Relaxed crystal structures

Dy2MoO6 (C2/c), relaxed in r2SCAN+U:
{"group": "I2/c", "cell": {"a": 15.509, "b": 11.011, "c": 5.34, "beta": 90.85}, "sites": [["Dy", "4e", 0, 0.1353, 0.25], ["Dy", "4e", 0, 0.6077, 0.25], ["Dy", "8f", 0.1683, 0.3837, 0.2889], ["Mo", "8f", 0.1543, 0.1414, 0.7163], ["O", "8f", 0.0799, 0.0318, 0.5944], ["O", "8f", 0.0729, 0.2641, 0.4903], ["O", "8f", 0.1055, 0.2203, 0.9754], ["O", "8f", 0.2355, 0.052, 0.874], ["O", "8f", 0.2287, 0.2038, 0.4891], ["O", "8f", 0.0916, 0.4819, 0.0125]]}

La7ScMo6O30 (R-3), relaxed in r2SCAN+U:
{"group": "R-3", "cell": {"a": 17.083, "c": 6.853}, "sites": [["La", "3a", 0, 0, 0], ["La", "18f", 0.7838, 0.9868, 0.3326], ["Sc", "3b", 0, 0, 0.5], ["Mo", "18f", 0.1967, 0.009, 0.1696], ["O", "18f", 0.2421, 0.0963, 0.3571], ["O", "18f", 0.2904, 0.0456, 0.0004], ["O", "18f", 0.1711, 0.1162, 0.0428], ["O", "18f", 0.2081, 0.9269, 0.3057], ["O", "18f", 0.0738, 0.9632, 0.31]]}

Sm7ScMo6O30 (R-3), relaxed in r2SCAN+U:
{"group": "R-3", "cell": {"a": 16.743, "c": 6.731}, "sites": [["Sm", "3a", 0, 0, 0], ["Sm", "18f", 0.7816, 0.9886, 0.3283], ["Sc", "3b", 0, 0, 0.5], ["Mo", "18f", 0.1962, 0.0097, 0.173], ["O", "18f", 0.2388, 0.0961, 0.3701], ["O", "18f", 0.292, 0.0477, -0.0022], ["O", "18f", 0.1709, 0.1169, 0.0499], ["O", "18f", 0.2126, 0.9283, 0.3081], ["O", "18f", 0.0701, 0.9582, 0.3035]]}

Gd7ScMo6O30 (R-3), relaxed in r2SCAN+U:
{"group": "R-3", "cell": {"a": 16.659, "c": 6.718}, "sites": [["Gd", "3a", 0, 0, 0], ["Gd", "18f", 0.7818, 0.9891, 0.3256], ["Sc", "3b", 0, 0, 0.5], ["Mo", "18f", 0.1964, 0.0096, 0.174], ["O", "18f", 0.2373, 0.0954, 0.3739], ["O", "18f", 0.2929, 0.0488, -0.0021], ["O", "18f", 0.1716, 0.1174, 0.0509], ["O", "18f", 0.214, 0.9281, 0.3064], ["O", "18f", 0.069, 0.9568, 0.3015]]}

Dy7ScMo6O30 (R-3), no spin, relaxed in r2SCAN+U:
{"group": "R-3", "cell": {"a": 16.487, "c": 6.668}, "sites": [["Dy", "3a", 0, 0, 0], ["Dy", "18f", 0.7814, 0.9902, 0.3238], ["Sc", "3b", 0, 0, 0.5], ["Mo", "18f", 0.1966, 0.0099, 0.1753], ["O", "18f", 0.2357, 0.0949, 0.3803], ["O", "18f", 0.2938, 0.0497, -0.0041], ["O", "18f", 0.1722, 0.1178, 0.0536], ["O", "18f", 0.2163, 0.9285, 0.3067], ["O", "18f", 0.0675, 0.9548, 0.2982]]}

Bi7ScMo6O30 (R-3), relaxed in r2SCAN+U:
{"group": "R-3", "cell": {"a": 17.198, "c": 6.937}, "sites": [["Bi", "3a", 0, 0, 0], ["Bi", "18f", 0.7977, 0.9895, 0.3186], ["Sc", "3b", 0, 0, 0.5], ["Mo", "18f", 0.1982, 0.0098, 0.1713], ["O", "18f", 0.2223, 0.0905, 0.373], ["O", "18f", 0.2929, 0.058, 0.02], ["O", "18f", 0.1709, 0.1201, 0.0425], ["O", "18f", 0.2078, 0.9282, 0.2968], ["O", "18f", 0.0612, 0.9524, 0.3024]]}

ScCm7Mo6O30 (R-3), relaxed in r2SCAN+U:
{"group": "R-3", "cell": {"a": 16.829, "c": 6.771}, "sites": [["Cm", "3a", 0, 0, 0], ["Cm", "18f", 0.7819, 0.9883, 0.3274], ["Sc", "3b", 0, 0, 0.5], ["Mo", "18f", 0.1963, 0.0094, 0.173], ["O", "18f", 0.2388, 0.096, 0.3679], ["O", "18f", 0.2919, 0.0479, -0.0007], ["O", "18f", 0.1714, 0.117, 0.0478], ["O", "18f", 0.2122, 0.928, 0.3067], ["O", "18f", 0.0705, 0.9587, 0.3045]]}

ScCm7Mo6O30 (P1), relaxed in r2SCAN+U:
{"group": "P1", "cell": {"a": 9.908, "b": 10.028, "c": 10.09, "alpha": 115.01, "beta": 115.3, "gamma": 114.67}, "sites": [["Cm", "1a", 0, 0, 0], ["Cm", "1a", 0.1073, 0.5318, 0.345], ["Cm", "1a", 0.3347, 0.0891, 0.5014], ["Cm", "1a", 0.5414, 0.3482, 0.134], ["Cm", "1a", 0.8407, 0.4154, 0.6172], ["Cm", "1a", 0.6051, 0.87, 0.426], ["Cm", "1a", 0.4217, 0.6295, 0.8669], ["Sc", "1a", 0.329, 0.9412, 0.1087], ["Mo", "1a", 0.4805, 0.4869, 0.4844], ["Mo", "1a", 0.1257, 0.3352, 0.9505], ["Mo", "1a", 0.9482, 0.1312, 0.3334], ["Mo", "1a", 0.6087, 0.0081, 0.8356], ["Mo", "1a", 0.8382, 0.6265, 0.0096], ["Mo", "1a", 0.0149, 0.8532, 0.6169], ["O", "1a", 0.5958, 0.2227, 0.2594], ["O", "1a", 0.2142, 0.5578, 0.1755], ["O", "1a", 0.1909, 0.2472, 0.569], ["O", "1a", 0.3692, 0.7595, 0.7152], ["O", "1a", 0.7077, 0.3744, 0.7686], ["O", "1a", 0.7588, 0.7287, 0.3826], ["O", "1a", 0.2284, 0.674, 0.8909], ["O", "1a", 0.9181, 0.2584, 0.7213], ["O", "1a", 0.7217, 0.9338, 0.2667], ["O", "1a", 0.6839, 0.234, 0.0309], ["O", "1a", 0.0334, 0.6918, 0.2311], ["O", "1a", 0.2377, 0.0538, 0.6897], ["O", "1a", 0.1757, 0.9605, 0.8855], ["O", "1a", 0.8781, 0.1643, 0.9421], ["O", "1a", 0.9656, 0.9128, 0.1896], ["O", "1a", 0.7471, -0.0259, 0.0325], ["O", "1a", 0.0024, 0.746, -0.0435], ["O", "1a", -0.0303, 0.04, 0.7551], ["O", "1a", 0.4882, 0.0156, 0.3751], ["O", "1a", 0.3503, 0.4872, 0.0014], ["O", "1a", -0.0176, 0.347, 0.4589], ["O", "1a", 0.4487, 0.9445, 0.6007], ["O", "1a", 0.6113, 0.5074, 0.965], ["O", "1a", 0.9603, 0.6248, 0.4608], ["O", "1a", 0.3545, 0.2046, 0.3379], ["O", "1a", 0.312, 0.3448, 0.1694], ["O", "1a", 0.1674, 0.3239, 0.3386], ["O", "1a", 0.531, 0.7207, 0.5604], ["O", "1a", 0.5912, 0.5822, 0.7354], ["O", "1a", 0.7278, 0.5948, 0.555]]}

ScCm7Mo6O30 (R-3), relaxed in r2SCAN+U:
{"group": "R-3", "cell": {"a": 16.935, "c": 7.159}, "sites": [["Sc", "3a", 0, 0, 0], ["Cm", "3b", 0, 0, 0.5], ["Cm", "18f", 0.2143, -0.0014, 0.6523], ["Mo", "18f", 0.2014, 0.0167, 0.2124], ["O", "18f", 0.2797, 0.1181, 0.3258], ["O", "18f", 0.2395, 0.0168, 0.9808], ["O", "18f", 0.1179, 0.0585, 0.1673], ["O", "18f", 0.2455, 0.9488, 0.3326], ["O", "18f", 0.0992, 0.9395, 0.3894]]}
